Relaxed surfaces of Ca2Au6Si (Fm-3m)

Miller indices refer to the conventional cell with roughly a = 9.1 Å. A slab's termination, or an adsorbate's site, needn't be the most stable one. Unless it was free, the lattice is the bulk crystal's, which may come from another functional.

A (111) slab (36 Au, 12 Ca and 6 Si atoms), relaxed in r2SCAN with the first 20 atoms held:
54
Lattice="6.3758 0 0 0 11.0433 0 0 0 30.6376" pbc="T T F"
Si 0 3.681 12.716
Si 3.188 9.203 12.716
Ca 3.188 1.841 14.017
Ca 0 7.362 14.017
Au 0 1.682 14.13
Au 1.731 4.681 14.13
Au 4.644 4.681 14.13
Au 3.188 7.203 14.13
Au 1.456 10.202 14.13
Au 4.919 10.202 14.13
Au 1.456 0.841 16.508
Au 4.919 0.841 16.508
Au 3.188 3.84 16.508
Au 1.731 6.363 16.508
Au 4.644 6.363 16.508
Au 0 9.361 16.508
Ca 0 3.681 16.62
Ca 3.188 9.203 16.62
Si 3.188 1.841 17.922
Si 0 7.362 17.922
Si 0 10.651 8.187
Ca 0 3.589 8.729
Au 1.777 1.034 8.907
Au 4.599 1.034 8.907
Au 3.188 3.634 8.906
Au 1.788 6.173 8.924
Au 4.587 6.173 8.924
Ca 3.188 9.168 8.941
Au 0 8.414 8.983
Au 0 5.545 11.107
Au 1.684 2.637 11.276
Au 4.692 2.637 11.276
Au 3.188 0.181 11.361
Au 1.512 8.01 11.356
Au 4.863 8.01 11.356
Ca 0 10.883 11.388
Ca 3.188 5.369 11.478
Ca 0 0.16 19.25
Ca 3.188 5.674 19.159
Au 1.512 3.033 19.282
Au 4.863 3.033 19.282
Au 3.188 10.862 19.276
Au 1.684 8.406 19.362
Au 4.692 8.406 19.362
Au 0 5.498 19.531
Ca 3.188 1.875 21.697
Au 0 2.629 21.654
Au 1.788 4.871 21.713
Au 4.587 4.871 21.713
Au 3.188 7.41 21.731
Au 1.777 10.009 21.731
Au 4.599 10.009 21.731
Ca 0 7.455 21.909
Si 0 0.392 22.45

A (111) slab (18 Au, 6 Ca and 3 Si atoms), relaxed in r2SCAN with the first 9 atoms held:
27
Lattice="6.3758 0 0 -3.1879 5.5216 0 0 0 28.2592" pbc="T T F"
Au 3.188 0.159 12.716
Au 1.731 2.681 12.716
Au 4.644 2.681 12.716
Ca 0 0 12.828
Si 0 3.681 14.13
Ca 3.188 1.841 15.431
Au 0 1.682 15.543
Au -1.731 4.681 15.543
Au 1.731 4.681 15.543
Au 0 2.078 7.626
Au -1.388 4.482 7.626
Au 1.388 4.482 7.626
Ca 3.188 1.841 7.706
Si 0 0 8.857
Au 1.729 0.998 10.335
Au 4.647 0.998 10.335
Au 3.188 3.525 10.335
Ca 0 3.681 10.265
Au 1.459 0.842 17.924
Au 4.917 0.842 17.924
Au 3.188 3.837 17.924
Ca 0 3.681 17.994
Si 3.188 1.841 19.402
Ca 0 0 20.553
Au -1.388 2.88 20.633
Au 1.388 2.88 20.633
Au 0 5.284 20.633

A (110) slab (24 Au, 8 Ca and 4 Si atoms), relaxed in r2SCAN with the first 14 atoms held:
36
Lattice="6.3758 0 0 0 9.0168 0 0 0 28.0467" pbc="T T F"
Au 3.188 2.06 12.429
Ca 0 2.254 12.429
Si 3.188 4.508 12.429
Ca 0 6.763 12.429
Au 3.188 6.957 12.429
Au 1.731 0 13.886
Au 4.644 0 13.886
Au 1.456 4.508 14.161
Au 4.919 4.508 14.161
Si 0 0 15.617
Ca 3.188 2.254 15.617
Au 0 2.449 15.617
Au 0 6.568 15.617
Ca 3.188 6.763 15.617
Au 1.843 0 7.688
Au 4.533 0 7.688
Si 0 0 9.244
Ca 3.188 2.187 9.306
Ca 3.188 6.83 9.306
Au 0 2.438 9.409
Au 0 6.579 9.409
Au 1.499 4.508 10.576
Au 4.876 4.508 10.576
Au 1.722 0 11.021
Au 4.654 0 11.021
Au 1.466 4.508 17.026
Au 4.91 4.508 17.026
Au 1.688 0 17.471
Au 4.687 0 17.471
Au 3.188 2.071 18.637
Au 3.188 6.946 18.637
Ca 0 2.321 18.74
Ca 0 6.696 18.74
Si 3.188 4.508 18.803
Au 1.345 4.508 20.359
Au 5.031 4.508 20.359

A (100) slab (18 Au, 6 Ca and 3 Si atoms), relaxed in r2SCAN with the first 9 atoms held:
27
Lattice="6.3758 0 0 0 6.3758 0 0 0 26.4854" pbc="T T F"
Au 3.188 3.188 12.018
Ca 3.188 0 12.213
Ca 0 3.188 12.213
Au 0 0 12.407
Au 1.456 1.456 14.467
Au 4.919 1.456 14.467
Si 3.188 3.188 14.467
Au 1.456 4.919 14.467
Au 4.919 4.919 14.467
Au 0 0 7.512
Ca 3.188 0 7.775
Ca 0 3.188 7.775
Au 3.188 3.188 7.95
Si 0 0 10
Au 1.724 1.724 9.979
Au 4.652 1.724 9.979
Au 1.724 4.652 9.979
Au 4.652 4.652 9.979
Au 0 0 16.404
Ca 3.188 0 16.788
Ca 0 3.188 16.788
Au 3.188 3.188 16.943
Si 0 0 18.795
Au 1.723 1.723 18.912
Au 4.652 1.723 18.912
Au 1.723 4.652 18.912
Au 4.652 4.652 18.912

A (211) slab (36 Au, 12 Ca and 6 Si atoms), relaxed in r2SCAN with the first 22 atoms held:
54
Lattice="6.3758 0 0 0 15.6176 0 0 0 26.222" pbc="T T F"
Au 1.731 3.792 11.191
Au 4.644 3.792 11.191
Au 1.456 11.825 11.35
Au 4.919 11.825 11.35
Au 3.188 1.414 12.032
Ca 0 1.301 12.191
Si 0 5.206 12.191
Ca 0 9.11 12.191
Au 3.188 8.998 12.35
Au 1.456 14.204 13.032
Au 4.919 14.204 13.032
Au 1.731 6.62 13.19
Au 4.644 6.62 13.19
Au 0 11.825 13.873
Si 3.188 0 14.031
Ca 3.188 3.904 14.031
Ca 3.188 11.713 14.031
Au 0 3.792 14.19
Au 1.731 8.998 14.872
Au 4.644 8.998 14.872
Au 1.456 1.414 15.031
Au 4.919 1.414 15.031
Au 1.793 14.334 7.769
Au 4.583 14.334 7.769
Au 3.188 12.05 8.5
Ca 0 11.829 8.571
Si 0 0.005 8.724
Au 3.188 3.92 8.703
Ca 0 3.97 8.69
Au 1.777 1.507 9.352
Au 4.599 1.507 9.352
Au 1.381 8.974 9.455
Au 4.995 8.974 9.455
Au 0 6.641 10.153
Si 3.188 10.362 10.238
Ca 3.188 6.511 10.279
Ca 3.188 14.403 10.44
Au 0 14.154 10.613
Au 3.188 6.67 15.609
Ca 0 6.421 15.782
Ca 0 14.312 15.943
Si 0 10.462 15.984
Au 3.188 14.183 16.069
Au 1.807 11.849 16.767
Au 4.569 11.849 16.767
Au 1.411 3.699 16.871
Au 4.965 3.699 16.871
Ca 3.188 1.236 17.532
Au 0 1.286 17.519
Si 3.188 5.201 17.498
Au 0 8.773 17.722
Ca 3.188 8.995 17.651
Au 1.395 6.489 18.453
Au 4.981 6.489 18.453
